Relaxed structures from a DFT study of these cases:
- MoOF4 adsorbed on a full inhibitor layer of acetylacetone (enol) (bound by Hacac → C5H7O2* + ½ H2; 2.7 per nm²) on bare W(110)
- the reaction MoOF4 → MoOF3* + F* at a full inhibitor layer of acetylacetone (enol) (bound by Hacac → C5H7O2* + ½ H2; 2.7 per nm²) on bare W(110)
- the reaction [C5H7O2]* + MoOF4 → F* + [C5H7O2]MoOF3* at a full inhibitor layer of acetylacetone (enol) (bound by Hacac → C5H7O2* + ½ H2; 2.7 per nm²) on bare W(110)
- the reaction MoOF4 → MoF4* + O* at a full inhibitor layer of acetylacetone (enol) (bound by Hacac → C5H7O2* + ½ H2; 2.7 per nm²) on bare W(110)
- MoOF4 adsorbed on a full inhibitor layer of acetylacetone (enol) (bound by Hacac → C5H7O2* + ½ H2; 2.7 per nm²), less one molecule per cell, on bare W(110)
- the reaction MoOF4 → MoF4* + O* at a full inhibitor layer of acetylacetone (enol) (bound by Hacac → C5H7O2* + ½ H2; 2.7 per nm²), less one molecule per cell, on bare W(110)

They can include metastable forms and reference structures, such as a clean host or a free molecule. Learned potentials proposed many of the starting structures, and made any amorphous part.

A slab (C20F4H28MoO9W84, net moment 1.1 μB), relaxed in r2SCAN+rVV10 with the first 42 atoms held:
146
Lattice="12.9382 0 0 -5.9863 11.47 0 0 0 27.5" pbc="T T F"
W 3.862 0.273 6
W 11.586 0.819 6
W 6.373 1.365 6
W 1.159 1.912 6
W 8.883 2.458 6
W 3.669 3.004 6
W -1.545 3.55 6
W 6.179 4.096 6
W 0.965 4.643 6
W 8.69 5.189 6
W 3.476 5.735 6
W -1.738 6.281 6
W 5.986 6.827 6
W 0.772 7.374 6
W 8.497 7.92 6
W 3.283 8.466 6
W -1.931 9.012 6
W 5.793 9.558 6
W 0.579 10.104 6
W -4.635 10.651 6
W 3.09 11.197 6
W 0 0 8.235
W 7.724 0.546 8.235
W 2.51 1.092 8.235
W 10.235 1.639 8.235
W 5.021 2.185 8.235
W -0.193 2.731 8.235
W 7.531 3.277 8.235
W 2.317 3.823 8.235
W 10.042 4.37 8.235
W 4.828 4.916 8.235
W -0.386 5.462 8.235
W 7.338 6.008 8.235
W 2.124 6.554 8.235
W -3.09 7.101 8.235
W 4.635 7.647 8.235
W -0.579 8.193 8.235
W 7.145 8.739 8.235
W 1.931 9.285 8.235
W -3.283 9.832 8.235
W 4.441 10.378 8.235
W -0.772 10.924 8.235
W 8.48 7.938 10.407
W 5.767 9.566 10.439
W -4.635 10.632 10.443
W 3.849 0.264 10.493
W 11.599 0.842 10.488
W 6.378 1.367 10.492
W 1.15 1.888 10.521
W 8.878 2.485 10.462
W 3.65 3.005 10.481
W -1.533 3.545 10.504
W 6.155 4.081 10.465
W 0.948 4.627 10.466
W 8.687 5.182 10.461
W 3.461 5.718 10.504
W -1.727 6.269 10.457
W 5.968 6.824 10.456
W 0.752 7.365 10.455
W 3.257 8.462 10.463
W -1.917 9.009 10.464
W 0.59 10.104 10.518
W 3.109 11.206 10.464
W -3.167 7.086 12.534
W 4.449 10.274 12.531
W 2.521 1.024 12.63
W 7.546 3.285 12.635
W 7.316 5.951 12.581
W 2.091 6.592 12.627
W 7.101 8.658 12.6
W 7.873 0.57 12.666
W 10.223 1.72 12.692
W 2.235 3.784 12.721
W 4.878 4.951 12.671
W -0.401 5.414 12.673
W 4.639 7.607 12.691
W 1.893 9.315 12.679
W -3.234 9.74 12.699
W -0.699 10.992 12.736
W 5.018 2.155 12.757
W -0.165 2.689 12.83
W 10 4.423 12.761
W -0.535 8.162 12.775
W 7.051 11.252 12.77
O -1.612 9.612 13.795
O 11.925 1.004 13.961
O 4.159 3.716 14.136
O 7.709 2.02 14.268
O -3.648 11.112 14.281
O 4.615 6.381 14.357
O -3.531 8.225 14.355
O 1.673 10.849 14.356
C 10.675 0.922 14.628
C 6.361 2.143 14.627
C 2.428 5.321 14.597
C 3.241 6.553 14.623
C 8.01 8.262 14.631
C 5.653 0.847 14.686
Mo -2.014 6.557 14.714
C 0.336 11.004 14.749
C 2.894 3.933 14.755
F -0.398 5.407 14.837
H 4.517 10.228 14.822
C -4.947 10.921 14.809
F 9.831 4.811 14.882
H 7.694 6.125 14.942
F -0.467 7.841 14.893
C 7.463 9.567 14.884
O -0.301 3.073 14.968
C 10.401 2.277 15.062
H 1.507 5.445 15.155
H 4.792 0.855 15.351
H 6.533 9.523 15.441
C 4.392 11.165 15.41
C 7.542 7.095 15.46
H 9.475 2.414 15.602
C -1.385 2.973 15.593
H 6.555 4.056 15.6
H 3.462 8.441 15.632
H 6.482 7.178 15.693
H 3.345 11.195 15.707
H 0.968 1.365 15.763
C 6.254 3.033 15.839
C 3.008 7.462 15.8
C 0.855 0.318 16.021
H 3.01 2.192 15.988
H 1.938 7.6 15.958
H 0.566 9.308 16.046
C 0.033 10.251 16.015
C 2.714 3.24 16.061
H -1.03 10.047 16.124
H 5.25 3.052 16.246
H 1.664 3.285 16.345
H 5.022 11.056 16.299
H 8.137 7.019 16.378
H 12.817 0.18 16.479
H 6.933 2.641 16.606
F -2.387 6.769 16.62
H 3.445 7.023 16.707
H 1.613 0.048 16.766
H 3.304 3.724 16.848
H 0.363 10.868 16.86
C -1.446 3.514 16.985
H 10.591 4.116 17.112
H -0.573 4.128 17.196
H 11.443 2.685 17.697

A slab (C20F4H28MoO9W84), relaxed in r2SCAN+rVV10 with the first 42 atoms held:
146
Lattice="12.9382 0 0 -5.9863 11.47 0 0 0 27.5" pbc="T T F"
W 3.862 0.273 6
W 11.586 0.819 6
W 6.373 1.365 6
W 1.159 1.912 6
W 8.883 2.458 6
W 3.669 3.004 6
W -1.545 3.55 6
W 6.179 4.096 6
W 0.965 4.643 6
W 8.69 5.189 6
W 3.476 5.735 6
W -1.738 6.281 6
W 5.986 6.827 6
W 0.772 7.374 6
W 8.497 7.92 6
W 3.283 8.466 6
W -1.931 9.012 6
W 5.793 9.558 6
W 0.579 10.104 6
W -4.635 10.651 6
W 3.09 11.197 6
W 0 0 8.235
W 7.724 0.546 8.235
W 2.51 1.092 8.235
W 10.235 1.639 8.235
W 5.021 2.185 8.235
W -0.193 2.731 8.235
W 7.531 3.277 8.235
W 2.317 3.823 8.235
W 10.042 4.37 8.235
W 4.828 4.916 8.235
W -0.386 5.462 8.235
W 7.338 6.008 8.235
W 2.124 6.554 8.235
W -3.09 7.101 8.235
W 4.635 7.647 8.235
W -0.579 8.193 8.235
W 7.145 8.739 8.235
W 1.931 9.285 8.235
W -3.283 9.832 8.235
W 4.441 10.378 8.235
W -0.772 10.924 8.235
W 11.594 0.826 10.448
W 8.866 2.468 10.448
W 0.941 4.634 10.445
W 0.767 7.362 10.426
W 3.274 8.448 10.445
W 3.1 11.175 10.446
W 3.858 0.261 10.492
W 6.375 1.348 10.492
W 1.148 1.896 10.482
W 3.657 3.009 10.458
W -1.542 3.545 10.523
W 6.163 4.071 10.462
W 8.665 5.194 10.464
W 3.476 5.714 10.501
W -1.757 6.266 10.511
W 5.978 6.828 10.473
W 8.5 7.933 10.5
W -1.933 9.007 10.461
W 5.777 9.555 10.453
W 0.601 10.108 10.495
W -4.652 10.634 10.513
W 4.409 10.258 12.545
W 7.819 0.554 12.639
W 2.509 1.058 12.585
W 10.2 1.591 12.638
W 7.509 3.201 12.64
W 7.332 5.911 12.596
W 2.124 6.531 12.569
W -0.556 8.158 12.562
W -0.132 2.783 12.733
W 2.261 3.779 12.703
W 9.977 4.271 12.737
W 4.925 4.932 12.685
W -0.395 5.426 12.724
W -3.118 7.11 12.72
W 4.652 7.603 12.705
W 7.063 8.681 12.708
W 1.909 9.264 12.715
W -0.792 10.924 12.739
W 4.985 2.134 12.76
W -3.135 9.785 12.777
W 6.878 11.359 12.799
O -1.388 6.952 13.949
O 1.117 10.707 14.043
O 11.987 1.428 14.083
O 4.101 3.712 14.12
F 8.9 5.825 14.126
O -3.693 11.259 14.181
O 7.572 1.874 14.293
O -0.517 4.081 14.375
O 4.634 6.339 14.351
O -3.55 8.521 14.415
F 0.595 8.366 14.527
C 2.397 5.36 14.571
C 3.267 6.556 14.617
C 5.383 0.79 14.668
C 10.696 1.535 14.695
C 6.225 2.006 14.689
C 10.26 2.914 14.715
C -1.9 4.153 14.723
C 7.97 8.547 14.74
C -4.983 11.193 14.735
C 2.836 3.961 14.755
C 7.357 9.878 14.773
Mo -1.407 9.043 14.87
C -0.009 10.869 14.985
H 1.478 5.511 15.135
H 4.491 0.893 15.282
H 9.321 3.016 15.253
H 6.455 9.86 15.376
H 4.645 11.018 15.479
H 6.419 3.955 15.603
H 3.564 8.439 15.623
H 0.885 1.646 15.682
C 10.356 0.566 15.774
H 7.957 6.663 15.816
C 3.107 7.462 15.81
C 0.873 0.592 15.946
H 9.274 0.582 15.91
C 6.16 2.928 15.877
H -1.632 5.955 15.918
C 7.625 7.689 15.932
C -2.08 4.968 15.981
F -2.291 10.319 16
H 2.963 2.303 16.114
C 2.69 3.357 16.11
H 2.058 7.607 16.058
H 6.542 7.681 16.068
H 9.804 5.079 16.228
H 5.175 2.93 16.332
H 1.654 3.45 16.434
C 0.536 10.782 16.399
H -0.051 0.378 16.476
F -1.13 8.047 16.531
H 7.226 0.133 16.572
H 1.711 0.368 16.614
H 6.88 2.578 16.627
H 1.047 9.83 16.552
H 10.829 0.807 16.733
H 3.614 7.005 16.668
H 3.314 3.892 16.836
H -1.599 4.422 16.803
H 8.095 8.105 16.83
H -0.284 10.858 17.11

A slab (C20F4H28MoO9W84), relaxed in r2SCAN+rVV10 with the first 42 atoms held:
146
Lattice="12.9382 0 0 -5.9863 11.47 0 0 0 27.5" pbc="T T F"
W 3.862 0.273 6
W 11.586 0.819 6
W 6.373 1.365 6
W 1.159 1.912 6
W 8.883 2.458 6
W 3.669 3.004 6
W -1.545 3.55 6
W 6.179 4.096 6
W 0.965 4.643 6
W 8.69 5.189 6
W 3.476 5.735 6
W -1.738 6.281 6
W 5.986 6.827 6
W 0.772 7.374 6
W 8.497 7.92 6
W 3.283 8.466 6
W -1.931 9.012 6
W 5.793 9.558 6
W 0.579 10.104 6
W -4.635 10.651 6
W 3.09 11.197 6
W 0 0 8.235
W 7.724 0.546 8.235
W 2.51 1.092 8.235
W 10.235 1.639 8.235
W 5.021 2.185 8.235
W -0.193 2.731 8.235
W 7.531 3.277 8.235
W 2.317 3.823 8.235
W 10.042 4.37 8.235
W 4.828 4.916 8.235
W -0.386 5.462 8.235
W 7.338 6.008 8.235
W 2.124 6.554 8.235
W -3.09 7.101 8.235
W 4.635 7.647 8.235
W -0.579 8.193 8.235
W 7.145 8.739 8.235
W 1.931 9.285 8.235
W -3.283 9.832 8.235
W 4.441 10.378 8.235
W -0.772 10.924 8.235
W 11.595 0.831 10.443
W 0.763 7.356 10.417
W 3.269 8.445 10.442
W 5.777 9.557 10.449
W 3.105 11.181 10.443
W 3.863 0.262 10.495
W 6.376 1.344 10.502
W 1.153 1.9 10.481
W 8.864 2.468 10.452
W 3.656 3.01 10.462
W -1.544 3.545 10.522
W 6.164 4.07 10.462
W 0.941 4.64 10.459
W 8.664 5.194 10.466
W 3.475 5.714 10.501
W -1.76 6.262 10.513
W 5.977 6.829 10.472
W 8.499 7.933 10.503
W -1.93 9.006 10.462
W 0.593 10.106 10.49
W -4.645 10.638 10.506
W 4.418 10.269 12.534
W 7.835 0.531 12.649
W 2.517 1.062 12.599
W 10.201 1.588 12.632
W 7.511 3.196 12.647
W 7.336 5.911 12.594
W 2.095 6.57 12.602
W -0.554 8.169 12.572
W 4.991 2.12 12.75
W -0.127 2.782 12.723
W 2.262 3.794 12.713
W 9.983 4.274 12.744
W 4.927 4.929 12.675
W -0.4 5.439 12.734
W -3.128 7.116 12.715
W 4.652 7.61 12.702
W 7.064 8.699 12.707
W 1.892 9.246 12.661
W -3.141 9.811 12.738
W -0.771 10.886 12.773
W 6.898 11.379 12.772
O -1.388 6.996 13.98
O 12.004 1.415 14.078
O 4.106 3.723 14.117
F 8.903 5.832 14.132
O 1.18 10.664 14.083
O -3.572 11.279 14.229
O 7.586 1.868 14.291
O 4.672 6.333 14.336
O -3.541 8.563 14.348
O -0.499 4.067 14.366
C 5.394 0.787 14.625
C 2.423 5.394 14.575
C 3.315 6.578 14.611
C 10.711 1.516 14.683
C 6.235 2.008 14.669
C 10.269 2.896 14.692
C -1.882 4.134 14.716
C 7.982 8.596 14.718
C 7.393 9.945 14.724
C -4.9 11.249 14.691
C 2.851 3.99 14.764
Mo -1.496 8.886 15.044
C 0.007 10.863 14.952
H 9.336 2.999 15.239
H 1.513 5.561 15.15
H 4.506 0.87 15.25
H 6.505 9.95 15.348
H 4.657 11.001 15.475
H 0.953 1.702 15.64
H 6.394 3.953 15.598
H 3.734 8.434 15.601
C 10.373 0.552 15.767
H 8.004 6.742 15.834
C 3.176 7.511 15.783
F 0.16 8.272 15.759
C 0.922 0.647 15.902
H 9.292 0.569 15.909
C 6.16 2.918 15.866
C 7.659 7.766 15.932
C -2.037 4.906 15.997
H -1.517 5.857 15.974
H 2.132 7.759 15.958
H 2.995 2.351 16.144
C 2.72 3.404 16.128
H 6.576 7.754 16.067
F -2.229 10.264 16.135
H 9.856 5.108 16.225
H 5.18 2.894 16.33
H -0.019 0.445 16.405
C 0.522 10.877 16.386
H 7.152 0.283 16.503
H 1.687 3.5 16.464
F -2.2 7.768 16.459
H 1.738 0.414 16.594
H 6.896 2.58 16.605
H 1.098 9.98 16.596
H 10.852 0.795 16.722
H 3.589 7.031 16.679
H 3.352 3.95 16.839
H -1.623 4.295 16.81
H 8.135 8.201 16.816
H -0.303 10.953 17.089

A slab (C20H28O8W84), relaxed in r2SCAN+rVV10 with the first 42 atoms held:
140
Lattice="12.9382 0 0 -5.9863 11.47 0 0 0 25" pbc="T T F"
W 3.862 0.273 6
W 11.586 0.819 6
W 6.373 1.365 6
W 1.159 1.912 6
W 8.883 2.458 6
W 3.669 3.004 6
W -1.545 3.55 6
W 6.179 4.096 6
W 0.965 4.643 6
W 8.69 5.189 6
W 3.476 5.735 6
W -1.738 6.281 6
W 5.986 6.827 6
W 0.772 7.374 6
W 8.497 7.92 6
W 3.283 8.466 6
W -1.931 9.012 6
W 5.793 9.558 6
W 0.579 10.104 6
W -4.635 10.651 6
W 3.09 11.197 6
W 0 0 8.235
W 7.724 0.546 8.235
W 2.51 1.092 8.235
W 10.235 1.639 8.235
W 5.021 2.185 8.235
W -0.193 2.731 8.235
W 7.531 3.277 8.235
W 2.317 3.823 8.235
W 10.042 4.37 8.235
W 4.828 4.916 8.235
W -0.386 5.462 8.235
W 7.338 6.008 8.235
W 2.124 6.554 8.235
W -3.09 7.101 8.235
W 4.635 7.647 8.235
W -0.579 8.193 8.235
W 7.145 8.739 8.235
W 1.931 9.285 8.235
W -3.283 9.832 8.235
W 4.441 10.378 8.235
W -0.772 10.924 8.235
W 8.669 5.19 10.445
W 0.753 7.373 10.432
W -1.92 8.997 10.449
W 5.781 9.562 10.439
W 3.841 0.278 10.465
W 11.599 0.826 10.45
W 6.368 1.347 10.516
W 1.153 1.893 10.501
W 8.861 2.457 10.465
W 3.655 3.008 10.47
W -1.541 3.53 10.497
W 6.163 4.063 10.491
W 0.945 4.642 10.464
W 3.475 5.714 10.51
W -1.753 6.258 10.464
W 5.98 6.82 10.467
W 8.516 7.924 10.492
W 3.267 8.443 10.458
W 0.599 10.115 10.482
W -4.637 10.631 10.519
W 3.102 11.187 10.451
W 4.438 10.298 12.531
W 2.52 1.033 12.623
W 7.558 3.256 12.636
W -0.387 5.466 12.626
W 7.357 5.965 12.588
W 2.065 6.569 12.643
W -0.572 8.145 12.562
W -0.81 10.887 12.648
W 7.864 0.513 12.705
W 10.212 1.597 12.655
W -0.133 2.775 12.729
W 2.267 3.785 12.715
W 9.981 4.363 12.674
W 4.916 4.951 12.715
W -3.096 7.093 12.68
W 4.67 7.619 12.678
W 7.05 8.694 12.658
W 1.893 9.278 12.673
W -3.16 9.789 12.728
W 4.982 2.106 12.808
W 6.906 11.385 12.827
O 11.99 1.487 14.143
O 7.512 1.901 14.249
O 4.129 3.725 14.158
O -0.617 4.193 14.289
O 4.542 6.385 14.341
O -3.542 8.428 14.315
O 1.492 10.647 14.316
O -3.598 11.174 14.275
C 2.363 5.313 14.614
C 3.161 6.555 14.626
C 8.013 8.435 14.647
C 5.511 0.574 14.741
C 10.691 1.632 14.73
C 6.159 1.898 14.694
C 10.232 3.007 14.74
C -1.988 4.274 14.687
C 0.108 10.705 14.652
C -4.943 11.094 14.748
C 2.848 3.93 14.766
C 7.411 9.751 14.788
H 9.273 3.087 15.246
H 1.426 5.417 15.158
H 4.592 0.57 15.325
H 7.912 6.38 15.28
H -0.027 8.683 15.364
H 6.498 9.715 15.374
H 4.633 11.122 15.522
H -1.787 6.215 15.583
C 7.635 7.378 15.648
H 3.414 8.459 15.592
H 6.304 3.792 15.708
C -0.287 9.696 15.694
C 10.329 0.669 15.81
H 0.883 1.508 15.775
C -2.148 5.217 15.847
H 6.558 7.381 15.818
C 2.973 7.479 15.799
H 9.245 0.672 15.931
C 6.081 2.745 15.936
H -1.365 9.726 15.863
C 0.862 0.445 15.993
H 2.946 2.209 16.036
H 1.912 7.623 16.006
C 2.675 3.263 16.086
H 9.74 5.297 16.128
H 5.102 2.694 16.401
H 1.631 3.339 16.39
H -0.089 0.214 16.467
H 8.156 7.542 16.601
H 0.234 9.895 16.64
H 1.662 0.205 16.703
H 6.821 2.376 16.657
H -1.583 4.853 16.716
H 3.452 7.058 16.692
H 10.793 0.919 16.772
H 3.285 3.757 16.852

A slab (C20F4H28MoO9W84, net moment 1.3 μB), relaxed in r2SCAN+rVV10 with the first 42 atoms held:
146
Lattice="12.9382 0 0 -5.9863 11.47 0 0 0 27.5" pbc="T T F"
W 3.862 0.273 6
W 11.586 0.819 6
W 6.373 1.365 6
W 1.159 1.912 6
W 8.883 2.458 6
W 3.669 3.004 6
W -1.545 3.55 6
W 6.179 4.096 6
W 0.965 4.643 6
W 8.69 5.189 6
W 3.476 5.735 6
W -1.738 6.281 6
W 5.986 6.827 6
W 0.772 7.374 6
W 8.497 7.92 6
W 3.283 8.466 6
W -1.931 9.012 6
W 5.793 9.558 6
W 0.579 10.104 6
W -4.635 10.651 6
W 3.09 11.197 6
W 0 0 8.235
W 7.724 0.546 8.235
W 2.51 1.092 8.235
W 10.235 1.639 8.235
W 5.021 2.185 8.235
W -0.193 2.731 8.235
W 7.531 3.277 8.235
W 2.317 3.823 8.235
W 10.042 4.37 8.235
W 4.828 4.916 8.235
W -0.386 5.462 8.235
W 7.338 6.008 8.235
W 2.124 6.554 8.235
W -3.09 7.101 8.235
W 4.635 7.647 8.235
W -0.579 8.193 8.235
W 7.145 8.739 8.235
W 1.931 9.285 8.235
W -3.283 9.832 8.235
W 4.441 10.378 8.235
W -0.772 10.924 8.235
W 11.594 0.83 10.444
W 0.763 7.357 10.417
W 3.269 8.447 10.442
W 3.105 11.181 10.444
W 3.864 0.262 10.493
W 6.376 1.343 10.503
W 1.152 1.899 10.482
W 8.863 2.468 10.452
W 3.655 3.01 10.462
W -1.544 3.546 10.525
W 6.163 4.07 10.461
W 0.942 4.639 10.456
W 8.663 5.195 10.467
W 3.473 5.714 10.501
W -1.761 6.26 10.513
W 5.977 6.828 10.474
W 8.498 7.931 10.499
W -1.93 9.005 10.461
W 5.777 9.556 10.45
W 0.592 10.109 10.49
W -4.644 10.636 10.503
W 4.421 10.271 12.535
W 2.517 1.061 12.598
W 10.201 1.589 12.634
W 7.335 5.911 12.593
W 2.099 6.57 12.601
W -0.549 8.163 12.555
W 7.833 0.53 12.651
W 4.987 2.116 12.747
W -0.129 2.783 12.726
W 7.508 3.194 12.65
W 2.258 3.797 12.712
W 9.978 4.271 12.749
W 4.927 4.926 12.676
W -0.403 5.446 12.735
W -3.129 7.133 12.718
W 4.652 7.609 12.703
W 7.061 8.701 12.706
W 1.892 9.245 12.662
W -3.166 9.813 12.721
W -0.773 10.874 12.78
W 6.904 11.381 12.777
O -1.372 6.993 13.963
O 12.007 1.416 14.082
O 4.104 3.721 14.117
F 8.913 5.831 14.125
O 1.169 10.665 14.078
O -3.578 11.267 14.222
O 7.584 1.868 14.294
O 4.68 6.326 14.333
O -0.505 4.069 14.366
O -3.544 8.575 14.357
C 5.389 0.795 14.627
C 2.426 5.399 14.572
C 3.325 6.577 14.612
C 10.713 1.513 14.685
C 6.235 2.01 14.67
C 10.27 2.892 14.701
C -1.886 4.132 14.72
C 7.981 8.594 14.716
C 7.388 9.94 14.731
C -4.9 11.238 14.702
C 2.848 3.992 14.763
C -0.004 10.868 14.965
H 1.517 5.572 15.147
Mo -1.481 8.904 15.1
H 9.337 2.993 15.248
H 4.501 0.881 15.252
H 6.498 9.944 15.352
H 4.66 10.996 15.47
H 0.958 1.693 15.647
H 6.401 3.958 15.595
H 3.762 8.427 15.605
F 0.216 8.257 15.735
C 10.375 0.545 15.766
H 8.011 6.737 15.826
C 3.196 7.509 15.786
C 0.93 0.639 15.911
H 9.295 0.561 15.91
C 6.159 2.925 15.864
C 7.657 7.758 15.925
C -2.042 4.914 15.996
H -1.519 5.862 15.965
H 2.154 7.766 15.964
H 2.99 2.355 16.147
C 2.714 3.408 16.128
H 6.574 7.736 16.059
H 9.851 5.12 16.221
F -2.242 10.287 16.204
H 5.177 2.909 16.323
H -0.008 0.438 16.421
C 0.524 10.892 16.391
H 7.166 0.291 16.502
H 1.681 3.505 16.461
F -2.181 7.782 16.497
H 1.751 0.406 16.597
H 6.889 2.584 16.607
H 1.085 9.987 16.605
H 10.856 0.785 16.721
H 3.608 7.023 16.679
H 3.344 3.956 16.839
H -1.63 4.309 16.813
H 8.129 8.193 16.812
H -0.301 10.982 17.094

A slab (C20F4H28MoO9W84), relaxed in r2SCAN+rVV10 with the first 42 atoms held:
146
Lattice="12.9382 0 0 -5.9863 11.47 0 0 0 27.5" pbc="T T F"
W 3.862 0.273 6
W 11.586 0.819 6
W 6.373 1.365 6
W 1.159 1.912 6
W 8.883 2.458 6
W 3.669 3.004 6
W -1.545 3.55 6
W 6.179 4.096 6
W 0.965 4.643 6
W 8.69 5.189 6
W 3.476 5.735 6
W -1.738 6.281 6
W 5.986 6.827 6
W 0.772 7.374 6
W 8.497 7.92 6
W 3.283 8.466 6
W -1.931 9.012 6
W 5.793 9.558 6
W 0.579 10.104 6
W -4.635 10.651 6
W 3.09 11.197 6
W 0 0 8.235
W 7.724 0.546 8.235
W 2.51 1.092 8.235
W 10.235 1.639 8.235
W 5.021 2.185 8.235
W -0.193 2.731 8.235
W 7.531 3.277 8.235
W 2.317 3.823 8.235
W 10.042 4.37 8.235
W 4.828 4.916 8.235
W -0.386 5.462 8.235
W 7.338 6.008 8.235
W 2.124 6.554 8.235
W -3.09 7.101 8.235
W 4.635 7.647 8.235
W -0.579 8.193 8.235
W 7.145 8.739 8.235
W 1.931 9.285 8.235
W -3.283 9.832 8.235
W 4.441 10.378 8.235
W -0.772 10.924 8.235
W 11.594 0.837 10.434
W 8.669 5.199 10.444
W 0.753 7.382 10.439
W 3.844 0.288 10.46
W 6.368 1.348 10.517
W 1.164 1.906 10.482
W 8.855 2.462 10.463
W 3.661 3 10.478
W -1.546 3.539 10.485
W 6.166 4.07 10.491
W 0.949 4.642 10.47
W 3.483 5.711 10.507
W -1.752 6.281 10.484
W 5.989 6.839 10.483
W 8.499 7.921 10.468
W 3.269 8.441 10.461
W -1.918 8.999 10.459
W 5.788 9.561 10.459
W 0.589 10.103 10.493
W -4.643 10.632 10.481
W 3.102 11.182 10.453
W 4.413 10.284 12.542
W 10.216 1.6 12.635
W 7.557 3.264 12.64
W -0.349 5.415 12.628
W 7.392 5.99 12.588
W 2.068 6.554 12.622
W -3.28 9.812 12.605
W -0.808 10.904 12.648
W 7.869 0.506 12.702
W 2.509 1.002 12.662
W -0.134 2.754 12.691
W 2.308 3.747 12.728
W 10.016 4.372 12.669
W 4.929 4.971 12.716
W -3.087 7.09 12.657
W 4.677 7.64 12.67
W -0.606 8.184 12.655
W 1.869 9.263 12.681
W 6.911 11.431 12.704
W 4.988 2.122 12.802
W 7.113 8.726 12.789
O 11.994 1.464 14.106
O 4.137 3.74 14.147
O 7.572 1.909 14.245
O -0.48 4.133 14.288
O 4.49 6.411 14.33
F -1.846 7.65 14.307
O 1.481 10.662 14.306
O -3.467 11.053 14.326
C 2.337 5.304 14.583
C 3.109 6.559 14.619
C 7.179 10.217 14.639
C 5.519 0.64 14.691
C 10.699 1.642 14.699
C 6.222 1.938 14.678
C 10.286 3.043 14.654
C -1.841 4.262 14.678
C 0.101 10.742 14.657
C -4.777 11.281 14.718
C 2.867 3.94 14.794
C 7.36 8.736 14.983
H 1.398 5.381 15.125
H 6.267 10.54 15.132
H 9.349 3.176 15.189
H 4.617 0.657 15.3
H 1.191 1.816 15.493
O -4.314 8.461 15.488
H 3.162 8.494 15.58
H 5.305 8.618 15.6
H 0.011 8.803 15.58
H 4.463 11.173 15.596
H 6.408 3.832 15.689
C 1.099 0.791 15.845
C 10.331 0.761 15.846
H -1.426 6.054 15.784
C 2.86 7.466 15.794
C -0.27 9.835 15.794
C 6.158 2.791 15.915
C -1.938 5.102 15.912
C 6.278 8.272 15.94
H 6.239 7.186 16
H 1.796 7.475 16.033
H -1.346 9.856 15.961
H 9.272 0.914 16.058
C 2.819 3.431 16.196
H 9.961 5.297 16.163
H 3.14 2.395 16.272
H 0.149 0.688 16.363
H 5.184 2.761 16.386
H 1.89 0.566 16.563
H 6.894 2.409 16.632
H 1.802 3.506 16.582
H -1.473 4.564 16.749
H 3.41 7.112 16.674
H 0.238 10.15 16.714
H 10.903 0.986 16.753
H 3.463 4.051 16.83
H 6.432 8.696 16.948
F 8.294 6.293 16.996
Mo -3.974 8.036 17.292
O -2.321 7.882 17.419
F -4.293 9.872 17.635
F 8.191 7.834 18.979
